Relaxed point defects in TaAlB4 (P6/mmm)

Each is one defect in a periodic cell, named by the atoms that it adds and removes. Nearby atoms may have rearranged, and its site needn't be the most stable one. Unless it was free, the lattice is the bulk crystal's, which may come from another functional.

One Al vacancy (Al15B64Ta16), relaxed in r2SCAN:
95
Lattice="-8.9741 5.1812 0 1.4957 -7.7718 6.8181 -1.4957 7.7718 6.8181" pbc="T T T"
Ta 0 0 0.04
B -0.001 -1.724 1.776
B -1.493 -0.863 1.776
B -4.487 0.864 1.771
B -1.494 0.862 1.777
B -5.983 1.727 1.771
B -2.995 1.729 1.759
B -5.979 3.452 1.759
B -2.991 3.454 1.771
B -7.48 4.319 1.777
B -4.488 4.318 1.771
B -7.481 6.044 1.776
B -8.974 6.906 1.776
Al -1.436 -2.487 3.409
Al -5.972 0.019 3.409
Al -2.869 0.002 3.409
Al -1.436 2.484 3.409
Al -4.487 2.591 3.409
Al -7.538 2.697 3.409
Al -6.105 5.179 3.409
Al -3.002 5.163 3.409
Al -7.538 7.668 3.409
B -0.001 -1.724 5.042
B -1.493 -0.863 5.042
B -4.487 0.864 5.047
B -1.494 0.862 5.041
B -5.983 1.727 5.047
B -2.991 3.454 5.047
B -7.48 4.319 5.041
B -4.488 4.318 5.047
B -7.481 6.044 5.042
B -8.974 6.906 5.042
B 0.001 -3.457 5.06
B -2.995 -1.728 5.06
B -4.487 -0.862 5.05
B -7.477 0.864 5.05
B -2.995 1.729 5.059
B -5.979 3.452 5.059
B -1.497 4.317 5.05
B -4.487 6.043 5.05
B -5.979 6.909 5.06
B -8.975 8.639 5.06
Ta 0.001 -5.184 6.825
Ta -4.491 -2.591 6.825
Ta -1.495 -2.59 6.81
Ta -5.983 -0.001 6.826
Ta -2.988 0 6.811
Ta 0 0 6.778
Ta -7.48 2.594 6.811
Ta -4.487 2.591 6.82
Ta -1.494 2.587 6.811
Ta -5.986 5.181 6.811
Ta -2.991 5.182 6.826
Ta -7.479 7.771 6.81
Ta -4.484 7.772 6.825
Ta -8.976 10.366 6.825
B -0.001 -3.455 8.586
B -2.992 -1.729 8.586
B -0.001 -1.727 8.582
B -4.484 -0.863 8.576
B -1.495 -0.864 8.582
B -7.479 0.867 8.576
B -4.489 0.864 8.59
B -1.495 0.863 8.584
B -5.981 1.726 8.59
B -2.991 1.727 8.587
B -5.984 3.455 8.587
B -2.993 3.456 8.59
B -7.479 4.318 8.584
B -4.485 4.317 8.59
B -1.495 4.314 8.576
B -7.479 6.045 8.582
B -4.49 6.044 8.576
B -8.973 6.908 8.582
B -5.982 6.91 8.586
B -8.973 8.636 8.586
Al -3.012 -0.014 10.227
Al 0 0 10.227
Al -7.48 2.566 10.227
Al -4.487 2.591 10.227
Al -1.494 2.615 10.227
Al -5.962 5.195 10.227
B -0.001 -1.727 11.872
B -1.495 -0.864 11.872
B -4.489 0.864 11.864
B -1.495 0.863 11.87
B -5.981 1.726 11.864
B -2.991 1.727 11.867
B -5.984 3.455 11.867
B -2.993 3.456 11.864
B -7.479 4.318 11.87
B -4.485 4.317 11.864
B -7.479 6.045 11.872
B -8.973 6.908 11.872
Ta -4.487 2.591 13.635
